Relaxed structures: P41212 Ti5Si4(100) on P63/mmc Tb(10-11)

2 cells of Ti5Si4(100) on 7 of Tb(10-11), with [010] along [10-1-2]; the film is strained by +4.8% and −3.4% in the plane and +0.1% along its normal. The learned potential PET-MAD placed the film on the substrate, for up to three pairs of terminations. DFT then relaxed up to 6 Å on each side of the interface, with the rest of the substrate held and the rest of the film rigid, and the same atoms of each slab alone.

The interface (64 Si, 70 Tb and 80 Ti atoms), relaxed in r2SCAN+rVV10:
214
Lattice="0 12.9054 0 -12.7264 -6.4527 0 0 0 40.32" pbc="T T F"
Tb -10.907 1.066 7.321
Tb -7.271 1.066 7.321
Tb -3.635 1.066 7.321
Tb 0.001 1.066 7.321
Tb -9.089 7.519 7.321
Tb -5.453 7.519 7.321
Tb -1.817 7.519 7.321
Tb -9.093 -1.912 7.758
Tb -5.457 -1.912 7.758
Tb -10.911 4.541 7.758
Tb -7.275 4.541 7.758
Tb -3.639 4.541 7.758
Tb -0.003 4.541 7.758
Tb -1.821 10.994 7.758
Tb -10.909 -3.885 9.928
Tb -9.091 2.568 9.928
Tb -5.455 2.568 9.928
Tb -1.818 2.568 9.928
Tb -7.273 9.021 9.928
Tb -3.636 9.021 9.928
Tb 0 9.02 9.928
Tb -10.91 -0.413 10.409
Tb -7.274 -0.413 10.409
Tb -3.638 -0.413 10.409
Tb -9.092 6.04 10.409
Tb -5.456 6.04 10.409
Tb -1.819 6.04 10.409
Tb -0.001 12.493 10.409
Tb -9.09 -2.357 12.739
Tb -5.454 -2.357 12.739
Tb -10.908 4.096 12.739
Tb -7.272 4.096 12.739
Tb -3.636 4.096 12.739
Tb 0 4.096 12.739
Tb -1.818 10.549 12.739
Tb -10.908 -5.327 13.197
Tb -9.09 1.126 13.197
Tb -5.454 1.126 13.197
Tb -1.818 1.126 13.197
Tb -7.272 7.578 13.197
Tb -3.636 7.578 13.197
Tb 0 7.578 13.197
Tb -9.256 5.636 15.181
Tb -1.843 5.643 15.287
Tb -7.044 -0.695 15.426
Tb -11.071 -0.968 15.522
Tb -3.535 -0.787 15.529
Tb -12.575 5.559 15.478
Tb -5.474 5.789 15.671
Tb -10.858 2.365 15.815
Tb -5.27 9.213 15.818
Tb -3.978 2.731 15.872
Tb -9.012 -3.787 16.022
Tb -7.585 2.885 16.023
Tb -1.566 8.953 15.968
Tb -0.281 2.512 16.133
Tb -8.7 -0.286 18.02
Tb -8.298 5.99 18.107
Tb -2.028 4.682 18.247
Tb -1.641 11.321 18.202
Tb -2.757 1.475 18.654
Tb -10.749 3.764 18.726
Tb -3.373 8.02 18.657
Tb -10.83 -2.71 18.784
Tb -6.208 1.928 18.848
Tb -6.591 8.54 18.796
Tb -5.2 -1.307 19.013
Tb -12.047 0.54 19.04
Tb -11.777 -5.858 19.115
Tb -5.233 5.115 19.18
Si -8.036 -2.351 20.228
Si -7.887 4.026 20.215
Ti -1.01 9.369 20.305
Ti -0.903 2.985 20.372
Ti -8.963 1.735 20.46
Ti -8.954 8.184 20.494
Si -9.813 -0.712 20.637
Si -3.501 3.513 20.725
Si -9.73 5.667 20.651
Si -3.541 10.03 20.744
Ti -2.191 -0.417 20.87
Ti -2.216 6.062 20.856
Si -4.774 0.723 21.144
Si -11.317 2.603 21.237
Si -4.824 7.195 21.18
Si -11.267 -3.829 21.325
Ti -7.251 -0.238 21.445
Ti -12.187 4.973 21.55
Ti -7.261 6.2 21.494
Ti -12.197 -1.464 21.592
Si -0.3 1.03 21.787
Ti -6.215 2.903 21.848
Si -0.341 7.495 21.791
Ti -6.227 9.387 21.808
Si -1.769 10.518 22.433
Si -1.786 4.082 22.452
Ti -4.163 -1.287 22.645
Ti -10.568 0.613 22.622
Ti -9.386 3.848 22.639
Ti -4.177 5.15 22.641
Ti -10.531 7.035 22.614
Ti -9.373 -2.567 22.672
Ti -2.989 1.846 22.802
Ti -3.001 8.299 22.782
Si -8.157 1.541 22.959
Si -8.147 8.012 22.966
Si -6.696 -1.575 23.55
Si -6.685 4.866 23.571
Ti -12.518 -3.58 23.733
Ti -0.972 -0.391 23.673
Ti -12.512 2.865 23.719
Ti -0.974 6.072 23.685
Ti -5.74 0.803 23.794
Ti -5.745 7.256 23.796
Si -11.199 5.168 24.033
Si -11.195 -1.265 24.05
Si -4.948 3.231 24.062
Si -4.958 9.689 24.05
Si -9.866 -4.513 24.63
Si -9.864 1.944 24.628
Si -3.387 -0.065 24.681
Si -3.393 6.387 24.674
Ti -2.575 3.98 24.907
Ti -2.575 10.433 24.9
Ti -7.387 -3.559 24.962
Ti -8.519 -0.339 24.999
Ti -7.39 2.885 24.96
Ti -8.51 6.114 25.004
Si -1.637 1.551 25.09
Si -1.642 8.009 25.087
Si -0.202 4.824 25.703
Si -0.202 11.277 25.703
Ti -11.687 -5.791 26.029
Ti -10.519 -2.613 26.035
Ti -5.342 -1.348 25.99
Ti -11.687 0.662 26.029
Ti -4.132 1.924 25.985
Ti -10.519 3.839 26.035
Ti -5.342 5.105 25.99
Ti -4.132 8.377 25.985
Si -6.554 0.968 26.314
Si -6.554 7.421 26.314
Si -8.021 -2.264 26.964
Ti -2.163 -0.346 27.034
Ti -1.023 2.906 27.021
Si -8.021 4.189 26.964
Ti -2.163 6.107 27.034
Ti -1.023 9.358 27.021
Ti -8.941 1.774 27.153
Ti -8.941 8.227 27.153
Si -9.741 -0.634 27.351
Si -3.512 3.818 27.385
Si -9.741 5.818 27.351
Si -3.512 10.271 27.385
Si -11.331 -3.875 27.98
Si -4.817 0.579 27.964
Si -11.331 2.577 27.98
Si -4.817 7.032 27.964
Ti -12.126 -1.464 28.18
Ti -12.126 4.988 28.18
Ti -7.318 -0.316 28.322
Ti -6.169 2.87 28.287
Ti -7.318 6.136 28.322
Ti -6.169 9.322 28.287
Si -0.338 0.943 28.404
Si -0.338 7.396 28.404
Si -1.776 4.197 29.066
Si -1.776 10.65 29.066
Ti -9.349 -2.561 29.256
Ti -10.544 0.649 29.321
Ti -9.349 3.892 29.256
Ti -10.544 7.102 29.321
Ti -4.2 -1.311 29.381
Ti -2.99 1.875 29.365
Ti -4.2 5.142 29.381
Ti -2.99 8.328 29.365
Si -8.123 1.624 29.644
Si -8.123 8.076 29.644
Si -6.733 -1.71 30.24
Si -6.733 4.742 30.24
Ti -12.556 -3.615 30.315
Ti -12.556 2.837 30.315
Ti -0.884 -0.368 30.444
Ti -5.763 0.747 30.44
Ti -0.884 6.084 30.444
Ti -5.763 7.199 30.44
Si -11.143 -1.346 30.616
Si -11.143 5.107 30.616
Si -4.94 3.142 30.667
Si -4.94 9.595 30.667
Si -9.901 -4.346 31.288
Si -9.901 2.107 31.288
Ti -8.57 -0.278 31.424
Si -3.342 -0.014 31.379
Ti -8.57 6.174 31.424
Si -3.342 6.439 31.379
Ti -2.584 3.975 31.565
Ti -2.584 10.428 31.565
Ti -7.369 -3.636 31.756
Ti -7.369 2.817 31.756
Si -1.673 1.645 31.87
Si -1.673 8.098 31.87
Ti -11.636 0.533 32.244
Ti -11.636 6.986 32.244
Ti -5.307 -1.367 32.342
Ti -5.307 5.086 32.342
Si -12.699 -1.868 32.369
Si -12.699 4.585 32.369
Ti -10.202 -2.337 32.663
Ti -4.368 1.905 32.678
Ti -10.202 4.115 32.663
Ti -4.368 8.358 32.678
Si -6.634 0.709 32.953
Si -6.634 7.162 32.953

The strained slab of P41212 Ti5Si4(100) alone (64 Si and 80 Ti atoms), relaxed in r2SCAN+rVV10:
144
Lattice="0 12.9054 0 -12.7264 -6.4527 0 0 0 25.6" pbc="T T F"
Si -7.913 -2.411 6.533
Ti -1.055 3.056 6.474
Si -7.913 4.042 6.533
Ti -1.055 9.509 6.474
Ti -9.073 1.835 6.706
Ti -9.073 8.288 6.706
Si -9.575 -0.82 6.841
Si -9.575 5.633 6.841
Si -3.501 3.516 6.925
Si -3.501 9.969 6.925
Ti -2.27 -0.418 6.972
Ti -2.27 6.034 6.972
Si -11.368 -3.738 7.403
Si -4.774 0.79 7.441
Si -11.368 2.715 7.403
Si -4.774 7.243 7.441
Ti -12.2 -1.393 7.638
Ti -12.2 5.059 7.638
Ti -7.144 -0.263 7.655
Ti -7.144 6.19 7.655
Si -0.405 1.095 7.849
Si -0.405 7.548 7.849
Ti -6.173 2.898 7.973
Ti -6.173 9.351 7.973
Si -1.766 4.123 8.581
Si -1.766 10.575 8.581
Ti -10.557 0.642 8.683
Ti -10.557 7.095 8.683
Ti -4.149 -1.279 8.8
Ti -4.149 5.174 8.8
Ti -9.379 -2.584 8.892
Ti -9.379 3.869 8.892
Ti -2.97 1.873 8.994
Ti -2.97 8.326 8.994
Si -8.145 1.563 9.084
Si -8.145 8.015 9.084
Si -6.7 -1.604 9.717
Si -6.7 4.849 9.717
Ti -0.962 -0.342 9.8
Ti -0.962 6.111 9.8
Ti -12.538 -3.561 9.87
Ti -12.538 2.892 9.87
Ti -5.742 0.804 9.975
Ti -5.742 7.257 9.975
Si -11.213 -1.223 10.176
Si -4.954 3.243 10.221
Si -11.213 5.229 10.176
Si -4.954 9.695 10.221
Si -9.867 -4.513 10.773
Si -3.379 -0.052 10.841
Si -9.867 1.939 10.773
Si -3.379 6.401 10.841
Ti -2.562 3.992 11.044
Ti -2.562 10.445 11.044
Ti -7.402 -3.568 11.111
Ti -8.512 -0.327 11.129
Ti -7.402 2.885 11.111
Ti -8.512 6.125 11.129
Si -1.622 1.562 11.248
Si -1.622 8.015 11.248
Si -0.198 4.839 11.849
Si -0.198 11.292 11.849
Ti -5.338 -1.333 12.135
Ti -4.128 1.939 12.13
Ti -5.338 5.119 12.135
Ti -4.128 8.391 12.13
Ti -11.683 -5.777 12.174
Ti -10.515 -2.599 12.181
Ti -11.683 0.676 12.174
Ti -10.515 3.854 12.181
Si -6.549 0.983 12.46
Si -6.549 7.436 12.46
Si -8.016 -2.25 13.11
Si -8.016 4.203 13.11
Ti -2.159 -0.331 13.179
Ti -1.018 2.92 13.167
Ti -2.159 6.121 13.179
Ti -1.018 9.373 13.167
Ti -8.937 1.788 13.298
Ti -8.937 8.241 13.298
Si -9.736 -0.62 13.496
Si -3.508 3.833 13.531
Si -9.736 5.833 13.496
Si -3.508 10.286 13.531
Si -11.326 -3.861 14.126
Si -4.812 0.593 14.109
Si -11.326 2.592 14.126
Si -4.812 7.046 14.109
Ti -12.121 -1.45 14.325
Ti -12.121 5.003 14.325
Ti -6.165 2.884 14.433
Ti -6.165 9.337 14.433
Ti -7.314 -0.302 14.467
Si -0.334 0.958 14.55
Ti -7.314 6.151 14.467
Si -0.334 7.411 14.55
Si -1.772 4.211 15.211
Si -1.772 10.664 15.211
Ti -9.344 -2.546 15.401
Ti -9.344 3.906 15.401
Ti -4.196 -1.296 15.526
Ti -10.54 0.664 15.467
Ti -2.985 1.89 15.51
Ti -4.196 5.156 15.526
Ti -10.54 7.117 15.467
Ti -2.985 8.343 15.51
Si -8.118 1.638 15.789
Si -8.118 8.091 15.789
Si -6.729 -1.696 16.385
Si -6.729 4.757 16.385
Ti -12.552 -3.601 16.461
Ti -12.552 2.852 16.461
Ti -0.879 -0.354 16.59
Ti -5.758 0.761 16.586
Ti -0.879 6.099 16.59
Ti -5.758 7.214 16.586
Si -11.139 -1.332 16.762
Si -4.936 3.157 16.813
Si -11.139 5.121 16.762
Si -4.936 9.609 16.813
Si -9.897 -4.331 17.433
Si -9.897 2.121 17.433
Si -3.338 0.001 17.525
Si -3.338 6.454 17.525
Ti -8.565 -0.264 17.569
Ti -8.565 6.189 17.569
Ti -2.579 3.989 17.711
Ti -2.579 10.442 17.711
Ti -7.364 -3.622 17.901
Ti -7.364 2.831 17.901
Si -1.669 1.659 18.016
Si -1.669 8.112 18.016
Ti -11.632 0.548 18.39
Ti -11.632 7.001 18.39
Si -12.694 -1.853 18.515
Ti -5.302 -1.352 18.487
Si -12.694 4.599 18.515
Ti -5.302 5.1 18.487
Ti -10.198 -2.323 18.808
Ti -4.364 1.919 18.823
Ti -10.198 4.13 18.808
Ti -4.364 8.372 18.823
Si -6.63 0.724 19.098
Si -6.63 7.177 19.098

The interface (64 Si, 70 Tb and 80 Ti atoms), relaxed in r2SCAN+rVV10:
214
Lattice="0 12.9054 0 -12.7264 -6.4527 0 0 0 40.32" pbc="T T F"
Tb -10.907 1.066 7.362
Tb -7.271 1.066 7.362
Tb -3.635 1.066 7.362
Tb 0.001 1.066 7.362
Tb -9.089 7.519 7.362
Tb -5.453 7.519 7.362
Tb -1.817 7.519 7.362
Tb -9.093 -1.912 7.799
Tb -5.457 -1.912 7.799
Tb -10.911 4.541 7.799
Tb -7.275 4.541 7.799
Tb -3.639 4.541 7.799
Tb -0.003 4.541 7.799
Tb -1.821 10.994 7.799
Tb -10.909 -3.885 9.969
Tb -9.091 2.568 9.969
Tb -5.455 2.568 9.969
Tb -1.818 2.568 9.969
Tb -7.273 9.021 9.969
Tb -3.636 9.021 9.969
Tb 0 9.02 9.969
Tb -10.91 -0.413 10.45
Tb -7.274 -0.413 10.45
Tb -3.638 -0.413 10.45
Tb -9.092 6.04 10.45
Tb -5.456 6.04 10.45
Tb -1.819 6.04 10.45
Tb -0.001 12.493 10.45
Tb -9.09 -2.357 12.78
Tb -5.454 -2.357 12.78
Tb -10.908 4.096 12.78
Tb -7.272 4.096 12.78
Tb -3.636 4.096 12.78
Tb 0 4.096 12.78
Tb -1.818 10.549 12.78
Tb -10.908 -5.327 13.238
Tb -9.09 1.126 13.238
Tb -5.454 1.126 13.238
Tb -1.818 1.126 13.238
Tb -7.272 7.578 13.238
Tb -3.636 7.578 13.238
Tb 0 7.578 13.238
Tb -7.351 -0.847 15.363
Tb -1.805 5.682 15.365
Tb -0.013 12.184 15.386
Tb -10.79 -0.772 15.628
Tb -3.753 -0.778 15.622
Tb -5.354 5.608 15.612
Tb -8.994 5.537 15.656
Tb -3.503 2.639 15.826
Tb -5.585 9.044 15.789
Tb -7.175 2.413 15.879
Tb -9.084 -3.818 16.024
Tb -10.89 2.62 16.032
Tb -2.009 9.071 15.968
Tb -12.587 -3.549 16.213
Tb -1.495 0.871 18.178
Tb -0.346 6.91 18.248
Tb -0.175 10.523 18.165
Tb -6.6 -2.052 18.265
Tb -6.903 4.425 18.289
Tb -10.798 6.833 18.29
Tb -3.13 4.757 18.572
Tb -8.764 0.715 18.81
Tb -3.303 -1.631 18.869
Tb -4.778 1.685 18.94
Tb -7.729 7.441 18.904
Tb -4.288 8.086 18.905
Tb -10.194 -2.537 19.23
Tb -9.868 3.753 19.371
Si -1.762 9.116 20.19
Si -2.048 2.714 20.307
Ti -12.441 -4.885 20.581
Ti -12.14 1.551 20.603
Ti -5.409 5.804 20.559
Ti -5.485 -0.685 20.683
Si -8.075 -1.214 20.853
Ti -0.506 4.757 20.865
Si -8.026 5.302 20.876
Ti -0.438 11.294 20.904
Ti -6.993 2.808 20.984
Ti -6.827 9.353 20.989
Si -9.575 -4.676 21.25
Ti -2.676 0.505 21.431
Ti -2.576 6.961 21.383
Si -9.549 1.771 21.456
Ti -10.547 -0.565 21.723
Ti -10.538 5.917 21.699
Ti -3.734 10.145 21.828
Si -11.302 -3.033 21.896
Ti -3.866 3.749 21.868
Si -5.055 7.801 21.935
Si -5.142 1.368 21.984
Si -11.253 3.444 21.96
Si -0.186 0.287 22.62
Si -6.413 4.768 22.621
Si -0.169 6.722 22.576
Si -6.482 -1.675 22.697
Ti -8.891 -2.678 22.82
Ti -1.016 2.674 22.793
Ti -0.972 9.118 22.79
Ti -8.848 3.831 22.854
Ti -7.765 7.047 22.916
Ti -7.762 0.564 22.963
Si -1.951 5.131 23.012
Si -1.934 11.574 23.014
Si -3.365 1.783 23.604
Si -3.317 8.211 23.588
Ti -10.93 -4.898 23.888
Ti -12.149 -1.724 23.888
Ti -10.939 1.534 23.9
Ti -12.159 4.739 23.901
Ti -5.738 9.225 23.922
Ti -4.594 -0.476 24
Ti -5.774 2.788 23.957
Ti -4.579 5.967 23.986
Si -9.73 -0.78 24.22
Si -9.729 5.705 24.216
Si -8.289 -3.988 24.843
Si -8.284 2.472 24.863
Ti -2.563 3.73 24.921
Ti -2.561 10.174 24.917
Ti -1.411 0.544 24.961
Ti -1.385 6.988 24.959
Ti -7.358 -1.58 25.101
Ti -7.352 4.882 25.088
Si -6.556 0.846 25.299
Si -0.064 2.825 25.291
Si -6.551 7.299 25.279
Si -0.056 9.279 25.294
Si -4.977 -2.396 25.931
Si -11.454 -0.407 25.899
Si -4.977 4.057 25.931
Si -11.454 6.046 25.899
Ti -4.166 1.643 26.126
Ti -4.166 8.096 26.126
Ti -10.094 -2.697 26.247
Ti -8.988 0.524 26.248
Ti -10.094 3.756 26.247
Ti -8.988 6.977 26.248
Si -3.232 -0.771 26.31
Si -3.232 5.681 26.31
Si -1.796 2.472 26.963
Si -1.796 8.925 26.963
Ti -5.726 -0.428 27.245
Ti -6.936 2.753 27.25
Ti -5.726 6.025 27.245
Ti -6.936 9.205 27.25
Ti -12.113 -4.965 27.295
Ti -12.113 1.487 27.295
Ti -0.554 4.762 27.289
Ti -0.554 11.215 27.289
Si -8.147 -1.384 27.574
Si -8.147 5.069 27.574
Si -9.593 -4.594 28.179
Si -9.593 1.859 28.179
Ti -2.628 0.552 28.282
Ti -3.74 3.764 28.279
Ti -2.628 7.004 28.282
Ti -3.74 10.217 28.279
Ti -10.524 -0.566 28.371
Ti -10.524 5.887 28.371
Si -11.344 -2.968 28.593
Si -5.114 1.493 28.646
Si -11.344 3.485 28.593
Si -5.114 7.946 28.646
Si -6.435 -1.796 29.245
Si -0.185 0.202 29.215
Si -6.435 4.657 29.245
Si -0.185 6.655 29.215
Ti -0.983 2.634 29.44
Ti -0.983 9.086 29.44
Ti -7.757 0.518 29.532
Ti -7.757 6.971 29.532
Ti -8.909 -2.685 29.594
Ti -8.909 3.767 29.594
Si -1.933 5.044 29.678
Si -1.933 11.496 29.678
Si -3.371 1.878 30.311
Si -3.371 8.331 30.311
Ti -10.931 -4.882 30.443
Ti -10.931 1.57 30.443
Ti -4.611 -0.437 30.516
Ti -4.611 6.016 30.516
Ti -12.144 -1.74 30.631
Ti -12.144 4.713 30.631
Ti -5.797 2.778 30.716
Ti -5.797 9.231 30.716
Si -9.725 -0.703 30.826
Si -9.725 5.75 30.826
Ti -1.452 0.523 31.441
Ti -1.452 6.976 31.441
Si -8.367 -4.12 31.55
Si -8.367 2.332 31.55
Ti -2.442 3.73 31.706
Ti -2.442 10.182 31.706
Ti -7.437 -1.658 31.772
Ti -7.437 4.795 31.772
Si -6.566 0.68 31.993
Si -0.026 2.643 31.975
Si -6.566 7.133 31.993
Si -0.026 9.096 31.975
Ti -10.217 -2.572 32.472
Si -11.441 -0.113 32.484
Ti -10.217 3.881 32.472
Si -11.441 6.339 32.484
Si -4.87 -2.212 32.58
Si -4.87 4.241 32.58
Ti -4.263 1.643 32.705
Ti -4.263 8.096 32.705
Si -3.186 -0.618 32.912
Ti -8.989 0.352 32.92
Si -3.186 5.835 32.912
Ti -8.989 6.804 32.92

The strained slab of P41212 Ti5Si4(100) alone (64 Si and 80 Ti atoms), relaxed in r2SCAN+rVV10:
144
Lattice="0 12.9054 0 -12.7264 -6.4527 0 0 0 25.6" pbc="T T F"
Si -1.85 2.734 6.448
Si -1.85 9.186 6.448
Ti -12.306 -4.899 6.762
Ti -5.402 -0.673 6.772
Ti -12.305 1.553 6.763
Ti -5.4 5.778 6.772
Si -7.884 -1.171 7.058
Ti -0.522 4.805 7.096
Si -7.883 5.282 7.058
Ti -0.522 11.257 7.096
Ti -6.84 2.872 7.22
Ti -6.844 9.322 7.221
Si -9.608 -4.681 7.582
Si -9.608 1.772 7.582
Ti -2.558 0.622 7.67
Ti -2.558 7.074 7.67
Ti -10.512 -0.546 7.88
Ti -10.512 5.907 7.88
Ti -3.805 3.703 8.008
Ti -3.804 10.156 8.008
Si -11.276 -3.011 8.055
Si -11.276 3.442 8.055
Si -5.097 1.304 8.177
Si -5.097 7.757 8.176
Si -6.346 -1.674 8.822
Si -0.142 0.281 8.767
Si -6.346 4.78 8.823
Si -0.142 6.734 8.768
Ti -8.812 -2.656 8.974
Ti -0.968 2.678 8.997
Ti -8.811 3.796 8.973
Ti -0.969 9.13 8.997
Ti -7.731 0.586 9.123
Ti -7.73 7.039 9.123
Si -1.944 5.14 9.196
Si -1.944 11.593 9.197
Si -3.326 1.796 9.805
Si -3.326 8.249 9.805
Ti -10.936 -4.902 10.073
Ti -12.13 -1.714 10.06
Ti -10.936 1.551 10.073
Ti -5.746 2.782 10.118
Ti -12.13 4.738 10.06
Ti -5.746 9.234 10.118
Ti -4.554 -0.462 10.181
Ti -4.553 5.991 10.181
Si -9.711 -0.763 10.393
Si -9.711 5.689 10.393
Si -8.271 -3.968 11.025
Si -8.271 2.484 11.025
Ti -1.378 0.563 11.136
Ti -2.541 3.745 11.111
Ti -1.378 7.015 11.136
Ti -2.541 10.198 11.111
Ti -7.329 -1.563 11.268
Ti -7.329 4.89 11.268
Si -6.539 0.859 11.472
Si -0.041 2.846 11.481
Si -6.539 7.312 11.472
Si -0.041 9.299 11.481
Si -4.96 -2.384 12.11
Si -11.437 -0.396 12.077
Si -4.96 4.068 12.11
Si -11.437 6.057 12.077
Ti -4.148 1.655 12.304
Ti -4.148 8.107 12.304
Ti -10.076 -2.685 12.425
Ti -8.971 0.536 12.427
Ti -10.076 3.767 12.425
Ti -8.971 6.989 12.427
Si -3.214 -0.76 12.489
Si -3.214 5.693 12.489
Si -1.778 2.484 13.142
Si -1.778 8.937 13.142
Ti -5.708 -0.417 13.423
Ti -6.918 2.764 13.428
Ti -5.708 6.036 13.423
Ti -6.918 9.217 13.428
Ti -12.095 -4.954 13.474
Ti -12.095 1.499 13.474
Ti -0.537 4.774 13.467
Ti -0.537 11.226 13.467
Si -8.13 -1.372 13.752
Si -8.13 5.08 13.752
Si -9.575 -4.582 14.357
Si -9.575 1.87 14.357
Ti -10.506 -0.554 14.549
Ti -2.611 0.563 14.461
Ti -3.722 3.776 14.457
Ti -10.506 5.898 14.549
Ti -2.611 7.016 14.461
Ti -3.722 10.228 14.457
Si -11.326 -2.957 14.772
Si -5.096 1.505 14.824
Si -11.326 3.496 14.772
Si -5.096 7.957 14.824
Si -6.417 -1.785 15.424
Si -0.168 0.213 15.393
Si -6.417 4.668 15.424
Si -0.168 6.666 15.393
Ti -0.965 2.645 15.619
Ti -0.965 9.098 15.619
Ti -7.739 0.53 15.71
Ti -7.739 6.982 15.71
Ti -8.891 -2.674 15.772
Ti -8.891 3.779 15.772
Si -1.916 5.055 15.856
Si -1.916 11.508 15.856
Si -3.353 1.889 16.489
Si -3.353 8.342 16.489
Ti -10.913 -4.871 16.621
Ti -10.913 1.582 16.621
Ti -4.593 -0.425 16.695
Ti -4.593 6.028 16.695
Ti -12.126 -1.728 16.809
Ti -12.126 4.725 16.809
Ti -5.779 2.79 16.894
Ti -5.779 9.242 16.894
Si -9.707 -0.691 17.004
Si -9.707 5.762 17.004
Ti -1.435 0.535 17.619
Ti -1.435 6.987 17.619
Si -8.35 -4.109 17.728
Si -8.35 2.344 17.728
Ti -2.424 3.741 17.884
Ti -2.424 10.194 17.884
Ti -7.419 -1.646 17.95
Ti -7.419 4.807 17.95
Si -6.548 0.691 18.171
Si -0.009 2.655 18.153
Si -6.548 7.144 18.171
Si -0.009 9.108 18.153
Ti -10.199 -2.561 18.651
Si -11.424 -0.102 18.663
Ti -10.199 3.892 18.651
Si -11.424 6.351 18.663
Si -4.853 -2.2 18.758
Si -4.853 4.252 18.758
Ti -4.245 1.655 18.883
Ti -4.245 8.107 18.883
Si -3.168 -0.607 19.091
Ti -8.971 0.363 19.098
Si -3.168 5.846 19.091
Ti -8.971 6.816 19.098
